Relaxed structures from a DFT study of 3-hexyne adsorbed on Si(100)-(2×1), with one H on each dimer atom

They can include metastable forms and reference structures, such as a clean host or a free molecule. Learned potentials proposed many of the starting structures, and made any amorphous part.

A slab (C6H34Si56), relaxed in r2SCAN+rVV10 with the first 32 atoms held:
96
Lattice="10.8715 0 0 0 10.8715 0 0 0 34" pbc="T T F"
H 0.806 0.806 5.006
H 6.239 0.804 5
H 1.912 1.912 5.006
H 7.35 1.914 5
H 3.524 3.524 5.006
H 8.957 3.522 5
H 4.63 4.63 5.006
H 10.068 4.632 5
H 0.804 6.239 5
H 6.242 6.242 5.006
H 7.348 7.348 5.006
H 1.914 7.35 5
H 3.522 8.957 5
H 8.959 8.959 5.006
H 4.632 10.068 5
H 10.066 10.066 5.006
Si 0 0 5.928
Si 5.436 0 5.928
Si 2.718 2.718 5.928
Si 8.154 2.718 5.928
Si 0 5.436 5.928
Si 5.436 5.436 5.928
Si 2.718 8.154 5.928
Si 8.154 8.154 5.928
Si 4.077 1.359 7.287
Si 9.513 1.359 7.287
Si 1.359 4.077 7.287
Si 6.795 4.077 7.287
Si 4.077 6.795 7.287
Si 9.513 6.795 7.287
Si 1.359 9.513 7.287
Si 6.795 9.513 7.287
Si 8.131 0.023 8.644
Si 5.459 2.695 8.644
Si 10.849 2.74 8.643
Si 8.176 5.414 8.643
Si 2.695 5.459 8.644
Si 0.024 8.13 8.644
Si 5.413 8.176 8.644
Si 2.743 10.845 8.642
Si 1.361 1.356 9.913
Si 4.078 4.079 9.918
Si 6.794 6.794 9.919
Si 9.512 9.511 9.917
Si 6.794 1.358 10.083
Si 9.514 4.078 10.081
Si 1.361 6.795 10.086
Si 4.076 9.508 10.085
Si 2.72 2.714 11.227
Si 5.435 5.437 11.238
Si 8.152 8.154 11.235
Si 0.004 10.868 11.229
Si 8.154 2.72 11.479
Si 0.001 5.436 11.484
Si 2.72 8.15 11.492
Si 5.435 10.868 11.483
Si 9.592 1.285 12.713
Si 3.998 1.429 12.72
Si 1.436 3.995 12.716
Si 6.721 4.152 12.725
Si 4.154 6.715 12.74
Si 9.435 6.87 12.725
Si 6.867 9.433 12.728
Si 1.285 9.59 12.729
Si 2.209 0.51 13.946
Si 0.506 2.21 13.937
Si 4.934 3.213 13.936
Si 3.229 4.908 13.938
Si 7.647 5.942 13.947
Si 10.36 8.664 13.939
Si 8.664 10.369 13.927
Si 5.945 7.647 13.959
H 2.598 0.151 15.339
H 0.122 2.591 15.329
H 5.308 2.841 15.333
H 2.847 5.239 15.339
H 8.03 5.561 15.339
H 10.714 8.299 15.342
H 8.309 10.756 15.323
H 5.574 8.031 15.353
H 2.703 7.896 15.623
H 6.147 0.412 16.237
H 1.596 7.082 16.74
C 2.512 7.672 16.675
H 3.343 7.066 17.04
H 1.559 9.566 17.097
C 5.92 0.187 17.286
H 7.193 9.304 17.377
C 3.614 9.747 17.444
C 4.649 10.36 17.362
C 2.391 8.965 17.484
H 5.836 1.156 17.789
H 8.005 10.809 17.833
C 7.069 10.253 17.9
H 2.139 8.73 18.524
H 6.867 10.037 18.95

A slab (C6H34Si56), relaxed in r2SCAN+rVV10 with the first 32 atoms held:
96
Lattice="10.8715 0 0 0 10.8715 0 0 0 34" pbc="T T F"
H 0.806 0.806 5.006
H 6.239 0.804 5
H 1.912 1.912 5.006
H 7.35 1.914 5
H 3.524 3.524 5.006
H 8.957 3.522 5
H 4.63 4.63 5.006
H 10.068 4.632 5
H 0.804 6.239 5
H 6.242 6.242 5.006
H 7.348 7.348 5.006
H 1.914 7.35 5
H 3.522 8.957 5
H 8.959 8.959 5.006
H 4.632 10.068 5
H 10.066 10.066 5.006
Si 0 0 5.928
Si 5.436 0 5.928
Si 2.718 2.718 5.928
Si 8.154 2.718 5.928
Si 0 5.436 5.928
Si 5.436 5.436 5.928
Si 2.718 8.154 5.928
Si 8.154 8.154 5.928
Si 4.077 1.359 7.287
Si 9.513 1.359 7.287
Si 1.359 4.077 7.287
Si 6.795 4.077 7.287
Si 4.077 6.795 7.287
Si 9.513 6.795 7.287
Si 1.359 9.513 7.287
Si 6.795 9.513 7.287
Si 8.131 0.025 8.643
Si 5.459 2.697 8.643
Si 10.848 2.741 8.644
Si 8.175 5.413 8.644
Si 2.695 5.46 8.644
Si 0.027 8.13 8.642
Si 5.412 8.177 8.644
Si 2.742 10.846 8.643
Si 1.36 1.356 9.915
Si 4.079 4.081 9.919
Si 6.792 6.794 9.919
Si 9.518 9.514 9.913
Si 6.796 1.363 10.082
Si 9.512 4.078 10.083
Si 1.361 6.796 10.086
Si 4.076 9.511 10.085
Si 0.001 0 11.235
Si 2.72 2.715 11.226
Si 5.431 5.442 11.242
Si 8.16 8.154 11.222
Si 5.437 0.002 11.478
Si 8.153 2.722 11.487
Si 0.001 5.436 11.482
Si 2.72 8.152 11.493
Si 9.59 1.285 12.726
Si 4.004 1.437 12.72
Si 1.439 3.998 12.714
Si 6.717 4.157 12.729
Si 4.151 6.721 12.747
Si 9.436 6.873 12.72
Si 6.876 9.437 12.706
Si 1.283 9.59 12.731
Si 2.214 0.513 13.941
Si 0.51 2.215 13.94
Si 4.927 3.226 13.946
Si 3.217 4.92 13.949
Si 7.645 5.952 13.942
Si 5.948 7.666 13.945
Si 10.357 8.664 13.942
Si 8.655 10.367 13.937
H 2.601 0.143 15.334
H 0.136 2.595 15.335
H 5.304 2.842 15.339
H 2.813 5.253 15.342
H 8.043 5.569 15.329
H 5.597 8.091 15.328
H 10.718 8.286 15.341
H 8.271 10.738 15.332
H 2.813 8.196 15.681
H 1.775 7.159 16.635
C 2.636 7.832 16.704
H 6.278 5.079 17.109
C 3.801 7.086 17.146
H 7.374 7.349 17.183
H 1.419 9.543 17.238
C 4.786 6.484 17.497
C 2.295 9.014 17.615
H 3.128 9.717 17.662
C 6.013 5.809 17.883
C 7.179 6.781 18.093
H 8.086 6.238 18.361
H 2.085 8.67 18.628
H 5.844 5.231 18.797
H 6.948 7.489 18.889

A slab (C6H34Si56), relaxed in r2SCAN+rVV10 with the first 32 atoms held:
96
Lattice="10.8715 0 0 0 10.8715 0 0 0 34" pbc="T T F"
H 0.806 0.806 5.006
H 6.239 0.804 5
H 1.912 1.912 5.006
H 7.35 1.914 5
H 3.524 3.524 5.006
H 8.957 3.522 5
H 4.63 4.63 5.006
H 10.068 4.632 5
H 0.804 6.239 5
H 6.242 6.242 5.006
H 7.348 7.348 5.006
H 1.914 7.35 5
H 3.522 8.957 5
H 8.959 8.959 5.006
H 4.632 10.068 5
H 10.066 10.066 5.006
Si 0 0 5.928
Si 5.436 0 5.928
Si 2.718 2.718 5.928
Si 8.154 2.718 5.928
Si 0 5.436 5.928
Si 5.436 5.436 5.928
Si 2.718 8.154 5.928
Si 8.154 8.154 5.928
Si 4.077 1.359 7.287
Si 9.513 1.359 7.287
Si 1.359 4.077 7.287
Si 6.795 4.077 7.287
Si 4.077 6.795 7.287
Si 9.513 6.795 7.287
Si 1.359 9.513 7.287
Si 6.795 9.513 7.287
Si 8.132 0.023 8.644
Si 5.459 2.695 8.643
Si 10.849 2.742 8.644
Si 8.178 5.413 8.643
Si 2.694 5.46 8.644
Si 0.024 8.13 8.644
Si 5.412 8.177 8.643
Si 2.741 10.848 8.644
Si 1.359 1.359 9.918
Si 4.075 4.077 9.917
Si 6.795 6.795 9.916
Si 9.514 9.512 9.918
Si 6.796 1.36 10.082
Si 9.517 4.08 10.084
Si 1.358 6.794 10.087
Si 4.074 9.51 10.084
Si 0.002 0 11.234
Si 2.716 2.719 11.234
Si 5.435 5.437 11.23
Si 8.155 8.151 11.233
Si 5.434 -0.001 11.478
Si 8.157 2.72 11.479
Si 0.002 5.437 11.492
Si 2.715 8.152 11.49
Si 9.59 1.286 12.721
Si 4.002 1.433 12.72
Si 1.44 4.002 12.734
Si 6.72 4.153 12.717
Si 4.151 6.713 12.728
Si 9.438 6.875 12.733
Si 6.869 9.438 12.717
Si 1.279 9.587 12.731
Si 2.215 0.506 13.941
Si 0.51 2.207 13.944
Si 4.938 3.219 13.936
Si 7.641 5.944 13.937
Si 5.943 7.649 13.936
Si 8.652 10.374 13.935
Si 3.237 4.919 13.951
Si 10.352 8.674 13.951
H 2.597 0.136 15.338
H 0.134 2.569 15.343
H 5.321 2.839 15.329
H 7.998 5.562 15.335
H 5.574 8.028 15.332
H 8.27 10.754 15.328
H 2.872 5.274 15.352
H 10.703 8.309 15.352
H 2.775 7.863 15.693
H 10.035 4.707 16.328
C 2.437 7.893 16.739
C 1.413 6.883 16.94
H 1.996 8.886 16.88
C 0.574 6.032 17.108
C 10.392 5.051 17.305
H 4.128 6.761 17.493
H 4.367 8.514 17.506
H 8.786 6.475 17.622
C 3.639 7.72 17.671
H 10.804 4.166 17.802
C 9.216 5.603 18.116
H 8.436 4.847 18.221
H 3.322 7.749 18.713
H 9.543 5.907 19.111

A slab (C6H34Si56), relaxed in r2SCAN+rVV10 with the first 32 atoms held:
96
Lattice="10.8715 0 0 0 10.8715 0 0 0 34" pbc="T T F"
H 0.806 0.806 5.006
H 6.239 0.804 5
H 1.912 1.912 5.006
H 7.35 1.914 5
H 3.524 3.524 5.006
H 8.957 3.522 5
H 4.63 4.63 5.006
H 10.068 4.632 5
H 0.804 6.239 5
H 6.242 6.242 5.006
H 7.348 7.348 5.006
H 1.914 7.35 5
H 3.522 8.957 5
H 8.959 8.959 5.006
H 4.632 10.068 5
H 10.066 10.066 5.006
Si 0 0 5.928
Si 5.436 0 5.928
Si 2.718 2.718 5.928
Si 8.154 2.718 5.928
Si 0 5.436 5.928
Si 5.436 5.436 5.928
Si 2.718 8.154 5.928
Si 8.154 8.154 5.928
Si 4.077 1.359 7.287
Si 9.513 1.359 7.287
Si 1.359 4.077 7.287
Si 6.795 4.077 7.287
Si 4.077 6.795 7.287
Si 9.513 6.795 7.287
Si 1.359 9.513 7.287
Si 6.795 9.513 7.287
Si 8.131 0.023 8.644
Si 5.459 2.696 8.644
Si 10.849 2.742 8.644
Si 8.177 5.413 8.644
Si 2.694 5.46 8.644
Si 0.025 8.13 8.644
Si 5.413 8.177 8.644
Si 2.741 10.848 8.644
Si 1.36 1.36 9.918
Si 4.075 4.078 9.918
Si 6.795 6.795 9.917
Si 9.515 9.513 9.917
Si 6.795 1.36 10.083
Si 9.514 4.078 10.085
Si 1.36 6.795 10.086
Si 4.076 9.512 10.085
Si 0.001 0.002 11.234
Si 2.718 2.718 11.234
Si 5.432 5.439 11.232
Si 8.159 8.152 11.231
Si 5.435 0.002 11.483
Si 8.155 2.718 11.483
Si 0.002 5.436 11.488
Si 2.717 8.155 11.488
Si 9.59 1.285 12.726
Si 4 1.435 12.727
Si 1.439 4.002 12.728
Si 6.715 4.152 12.717
Si 4.15 6.718 12.731
Si 9.44 6.873 12.731
Si 6.876 9.439 12.715
Si 1.28 9.59 12.728
Si 2.21 0.507 13.947
Si 0.508 2.213 13.946
Si 4.93 3.227 13.942
Si 7.641 5.941 13.934
Si 5.949 7.651 13.932
Si 8.66 10.366 13.942
Si 3.226 4.927 13.952
Si 10.364 8.665 13.951
H 2.588 0.13 15.342
H 0.129 2.592 15.341
H 5.315 2.849 15.336
H 2.843 5.299 15.345
H 7.997 5.554 15.33
H 5.597 8.043 15.328
H 10.749 8.302 15.344
H 8.274 10.742 15.335
H 10.369 5.64 16.055
H 3.496 8.321 16.375
C 10.606 5.808 17.113
H 4.573 6.181 17.137
C 0.983 6.543 17.21
C 2.004 7.181 17.286
H 9.258 7.496 17.322
C 3.264 7.9 17.36
H 10.733 4.813 17.553
H 8.525 5.935 17.721
C 9.438 6.529 17.793
C 4.425 7.015 17.826
H 5.351 7.591 17.873
H 3.157 8.755 18.036
H 4.221 6.603 18.814
H 9.657 6.702 18.847

A slab (C6H34Si56), relaxed in r2SCAN+rVV10 with the first 32 atoms held:
96
Lattice="10.8715 0 0 0 10.8715 0 0 0 34" pbc="T T F"
H 0.806 0.806 5.006
H 6.239 0.804 5
H 1.912 1.912 5.006
H 7.35 1.914 5
H 3.524 3.524 5.006
H 8.957 3.522 5
H 4.63 4.63 5.006
H 10.068 4.632 5
H 0.804 6.239 5
H 6.242 6.242 5.006
H 7.348 7.348 5.006
H 1.914 7.35 5
H 3.522 8.957 5
H 8.959 8.959 5.006
H 4.632 10.068 5
H 10.066 10.066 5.006
Si 0 0 5.928
Si 5.436 0 5.928
Si 2.718 2.718 5.928
Si 8.154 2.718 5.928
Si 0 5.436 5.928
Si 5.436 5.436 5.928
Si 2.718 8.154 5.928
Si 8.154 8.154 5.928
Si 4.077 1.359 7.287
Si 9.513 1.359 7.287
Si 1.359 4.077 7.287
Si 6.795 4.077 7.287
Si 4.077 6.795 7.287
Si 9.513 6.795 7.287
Si 1.359 9.513 7.287
Si 6.795 9.513 7.287
Si 8.131 0.023 8.643
Si 5.461 2.693 8.644
Si 10.86 2.736 8.643
Si 8.166 5.417 8.643
Si 2.693 5.461 8.644
Si 0.024 8.131 8.643
Si 5.417 8.167 8.644
Si 2.737 10.858 8.644
Si 1.375 1.374 9.943
Si 4.077 4.077 9.914
Si 6.779 6.78 9.943
Si 9.513 9.512 9.917
Si 6.796 1.358 10.085
Si 9.513 4.077 10.056
Si 1.358 6.796 10.085
Si 4.077 9.512 10.062
Si 0.002 0.003 11.234
Si 8.153 8.15 11.234
Si 2.744 2.742 11.268
Si 5.41 5.412 11.268
Si 8.172 2.725 11.464
Si 10.854 5.429 11.464
Si 2.727 8.165 11.469
Si 5.428 10.859 11.469
Si 9.588 1.285 12.725
Si 4.015 1.422 12.73
Si 1.411 4.008 12.719
Si 6.744 4.146 12.719
Si 4.139 6.73 12.732
Si 9.438 6.868 12.725
Si 6.868 9.435 12.72
Si 1.286 9.589 12.72
Si 2.21 0.505 13.945
Si 0.506 2.209 13.948
Si 7.648 5.945 13.948
Si 5.944 7.648 13.946
Si 10.367 8.662 13.937
Si 8.659 10.362 13.937
Si 5.393 2.78 14.073
Si 2.763 5.37 14.076
H 6.363 1.81 14.67
H 1.795 6.341 14.676
H 2.57 0.112 15.34
H 0.132 2.585 15.345
H 8.021 5.569 15.346
H 5.584 8.041 15.341
H 10.739 8.293 15.336
H 8.287 10.732 15.336
C 4.585 3.624 15.56
C 3.57 4.521 15.561
H 4.79 1.002 16.493
H 3.385 7.138 16.513
H 6.272 3.008 16.73
H 1.883 5.141 16.728
C 5.19 3.11 16.858
C 2.964 5.031 16.86
C 4.611 1.753 17.266
C 3.551 6.38 17.282
H 3.532 1.822 17.413
H 4.629 6.302 17.438
H 5.047 3.833 17.663
H 3.099 4.301 17.66
H 5.067 1.396 18.191
H 3.091 6.734 18.206

The free adsorbate (C6H10), relaxed in r2SCAN+rVV10:
16
C6H10
C 2.617 0.77 0.547
C 1.451 1.581 -0.025
C 0.189 0.861 0.022
C -0.845 0.244 0.081
C -2.079 -0.523 0.122
C -1.98 -1.845 -0.646
H 2.43 0.51 1.589
H 3.544 1.344 0.495
H 2.751 -0.156 -0.011
H 1.67 1.86 -1.061
H 1.351 2.521 0.527
H -2.347 -0.723 1.165
H -2.893 0.081 -0.29
H -1.743 -1.663 -1.694
H -2.923 -2.39 -0.592
H -1.193 -2.473 -0.228
